Relaxed structures: TiAl(101) on CaTiO3(100) (orthorhombic perovskite structure)

The metal film is strained to fit the substrate, and the learned potential PET-MAD placed it. DFT then relaxed the substrate's upper half and the film's two nearest planes, with the rest of the film rigid.

The interface (24 Al, 16 Ca, 48 O and 40 Ti atoms), relaxed in r2SCAN+rVV10:
128
Lattice="0 5.3505 0 -15.2156 0 0 0 0 29.7619" pbc="T T F"
O -15.111 1.726 5.5
O -11.515 1.726 5.5
O -7.503 1.726 5.5
O -3.908 1.726 5.5
O -13.313 4.987 6.15
O -5.705 4.987 6.15
Ca -9.509 2.681 6.242
Ca -1.901 2.681 6.242
O -9.509 0.121 6.401
O -1.902 0.121 6.401
Ti -15.131 0.257 6.456
Ti -11.495 0.257 6.456
Ti -7.523 0.257 6.456
Ti -3.887 0.257 6.456
Ca -13.313 2.774 6.592
Ca -5.705 2.774 6.592
O -11.18 3.74 7.515
O -7.839 3.74 7.515
O -3.572 3.74 7.515
O -0.231 3.74 7.515
O -14.922 1.06 8.074
O -11.704 1.06 8.074
O -7.314 1.06 8.074
O -4.096 1.06 8.074
Ca -9.51 5.338 8.905
Ca -1.902 5.338 8.905
Ti -11.407 2.808 9.105
Ti -7.613 2.808 9.105
Ti -3.799 2.808 9.105
Ti -0.005 2.808 9.105
O -13.313 3.09 9.055
O -5.706 3.09 9.055
O -9.509 2.283 9.19
O -1.901 2.283 9.19
Ca -13.313 0.095 9.478
Ca -5.706 0.095 9.478
O -11.104 4.233 10.292
O -7.916 4.233 10.292
O -3.496 4.233 10.292
O -0.308 4.233 10.292
O -14.889 1.595 10.775
O -11.715 1.591 10.803
O -7.325 1.576 10.764
O -4.088 1.573 10.753
Ca -9.562 2.747 11.59
Ca -1.877 2.754 11.629
Ti -7.638 0.064 11.828
Ti -0.019 0.072 11.844
Ti -11.405 0.068 11.874
Ti -3.771 0.054 11.858
O -9.526 0.419 11.914
Ca -5.685 2.697 11.947
O -13.298 4.971 11.872
O -5.721 4.995 11.86
O -1.885 0.434 11.96
Ca -13.296 2.655 12.143
O -3.475 3.835 13.012
O -8.002 3.789 13.051
O -0.217 3.916 13.114
O -11.134 3.836 13.191
O -7.441 1.044 13.537
O -4.018 1.058 13.53
O -14.937 1.173 13.491
O -11.63 1.143 13.588
Ca -9.492 5.293 14.213
O -5.755 2.962 14.263
Ca -5.712 5.226 14.442
Ca -1.946 5.306 14.354
Ti -7.601 2.645 14.503
Ti -3.827 2.659 14.511
Ca -13.349 5.244 14.455
O -1.909 2.362 14.587
Ti -0.088 2.657 14.565
Ti -11.365 2.653 14.73
O -13.311 2.96 14.761
O -9.447 2.169 14.884
O -3.93 4.221 15.736
O -7.874 4.202 15.926
O -10.515 4.231 15.98
O -0.059 4.281 15.961
Ti -9.252 2.701 16.929
Ti -14.071 2.863 17.031
Ti -3.966 0.163 17.236
Al -6.542 1.477 17.24
Al -1.54 1.543 17.266
Ti -9.208 5.31 17.263
Ti -14.298 0.176 17.378
Al -11.722 1.469 17.372
Ti -4.005 2.887 17.359
Al -6.667 4.125 17.368
Al -11.734 4.193 17.363
Al -1.431 4.224 17.367
Al -8.185 1.482 19.495
Ti -5.676 0.149 19.563
Ti -10.725 0.176 19.626
Al -13.261 1.525 19.577
Al -3.104 1.509 19.607
Ti -5.659 2.823 19.619
Ti -0.552 2.849 19.561
Ti -10.696 2.856 19.599
Al -13.274 4.184 19.597
Al -8.209 4.154 19.585
Al -3.112 4.194 19.61
Ti -0.569 0.184 19.671
Ti -12.34 0.174 21.918
Ti -7.268 0.174 21.918
Ti -2.196 0.174 21.918
Al -14.876 1.511 21.918
Al -9.804 1.511 21.918
Al -4.732 1.511 21.918
Ti -12.34 2.849 21.918
Ti -7.268 2.849 21.918
Ti -2.196 2.849 21.918
Al -14.876 4.187 21.918
Al -9.804 4.187 21.918
Al -4.732 4.187 21.918
Ti -13.981 0.174 24.226
Ti -8.909 0.174 24.226
Ti -3.837 0.174 24.226
Al -11.445 1.511 24.226
Al -6.373 1.511 24.226
Al -1.301 1.511 24.226
Ti -13.981 2.849 24.226
Ti -8.909 2.849 24.226
Ti -3.837 2.849 24.226
Al -11.445 4.187 24.226
Al -6.373 4.187 24.226
Al -1.301 4.187 24.226

The substrate's slab alone (16 Ca, 48 O and 16 Ti atoms), relaxed in r2SCAN+rVV10:
80
Lattice="0 5.3505 0 -15.2156 0 0 0 0 29.7619" pbc="T T F"
O -15.111 1.726 5.5
O -11.515 1.726 5.5
O -7.503 1.726 5.5
O -3.908 1.726 5.5
O -13.313 4.987 6.15
O -5.705 4.987 6.15
Ca -9.509 2.681 6.242
Ca -1.901 2.681 6.242
O -9.509 0.121 6.401
O -1.902 0.121 6.401
Ti -15.131 0.257 6.456
Ti -11.495 0.257 6.456
Ti -7.523 0.257 6.456
Ti -3.887 0.257 6.456
Ca -13.313 2.774 6.592
Ca -5.705 2.774 6.592
O -11.18 3.74 7.515
O -7.839 3.74 7.515
O -3.572 3.74 7.515
O -0.231 3.74 7.515
O -14.922 1.06 8.074
O -11.704 1.06 8.074
O -7.314 1.06 8.074
O -4.096 1.06 8.074
Ca -9.51 5.338 8.905
Ca -1.902 5.338 8.905
Ti -11.407 2.808 9.105
Ti -7.613 2.808 9.105
Ti -3.799 2.808 9.105
Ti -0.005 2.808 9.105
O -13.313 3.09 9.055
O -5.706 3.09 9.055
O -9.509 2.283 9.19
O -1.901 2.283 9.19
Ca -13.313 0.095 9.478
Ca -5.706 0.095 9.478
O -11.104 4.233 10.292
O -7.916 4.233 10.292
O -3.496 4.233 10.292
O -0.308 4.233 10.292
O -14.908 1.567 10.773
O -11.72 1.567 10.773
O -7.3 1.567 10.773
O -4.112 1.567 10.773
Ca -9.51 2.765 11.549
Ca -1.902 2.765 11.549
O -13.314 4.949 11.839
O -5.706 4.949 11.839
Ti -15.209 0.129 11.94
Ti -11.418 0.129 11.941
Ti -7.601 0.129 11.94
Ti -3.811 0.129 11.941
O -9.51 0.414 11.991
O -1.902 0.414 11.991
Ca -13.314 2.659 12.144
Ca -5.706 2.659 12.144
O -11.108 3.726 12.961
O -7.913 3.726 12.961
O -3.5 3.726 12.961
O -0.305 3.726 12.961
O -14.972 1.044 13.541
O -11.656 1.044 13.541
O -7.364 1.044 13.541
O -4.048 1.044 13.541
Ca -9.51 0.078 14.455
Ca -1.902 0.078 14.455
O -13.314 2.843 14.601
O -5.706 2.843 14.601
Ti -11.322 2.913 14.572
Ti -7.698 2.913 14.572
Ti -3.714 2.913 14.572
Ti -0.09 2.913 14.572
Ca -13.314 5.28 14.804
Ca -5.706 5.28 14.804
O -9.51 2.288 14.881
O -1.902 2.288 14.881
O -11.293 4.371 15.547
O -7.727 4.371 15.546
O -3.685 4.371 15.547
O -0.12 4.371 15.546

The strained film alone (24 Al and 24 Ti atoms), relaxed in r2SCAN+rVV10:
48
Lattice="0 5.3505 0 -15.2156 0 0 0 0 29.7619" pbc="T T F"
Al -12.134 0.219 17.576
Al -7.062 0.219 17.576
Al -1.99 0.219 17.576
Al -12.134 2.894 17.576
Al -7.062 2.894 17.576
Al -1.99 2.894 17.576
Ti -14.656 1.556 17.72
Ti -9.584 1.556 17.72
Ti -4.512 1.556 17.72
Ti -14.656 4.231 17.72
Ti -9.584 4.231 17.72
Ti -4.512 4.231 17.72
Al -13.7 0.219 19.978
Al -8.628 0.219 19.978
Al -3.556 0.219 19.978
Ti -11.167 1.557 20.006
Ti -6.095 1.557 20.006
Ti -1.023 1.557 20.006
Al -13.7 2.894 19.978
Al -8.628 2.894 19.978
Al -3.556 2.894 19.978
Ti -11.167 4.232 20.006
Ti -6.095 4.232 20.006
Ti -1.023 4.232 20.006
Al -10.247 0.219 22.313
Al -5.176 0.219 22.313
Al -0.104 0.219 22.313
Ti -12.783 1.557 22.313
Ti -7.712 1.557 22.313
Ti -2.64 1.557 22.313
Al -10.247 2.894 22.313
Al -5.176 2.894 22.313
Al -0.104 2.894 22.313
Ti -12.783 4.232 22.313
Ti -7.712 4.232 22.313
Ti -2.64 4.232 22.313
Al -11.889 0.219 24.62
Al -6.817 0.219 24.62
Al -1.745 0.219 24.62
Ti -14.425 1.557 24.62
Ti -9.353 1.557 24.62
Ti -4.281 1.557 24.62
Al -11.889 2.894 24.62
Al -6.817 2.894 24.62
Al -1.745 2.894 24.62
Ti -14.425 4.232 24.62
Ti -9.353 4.232 24.62
Ti -4.281 4.232 24.62
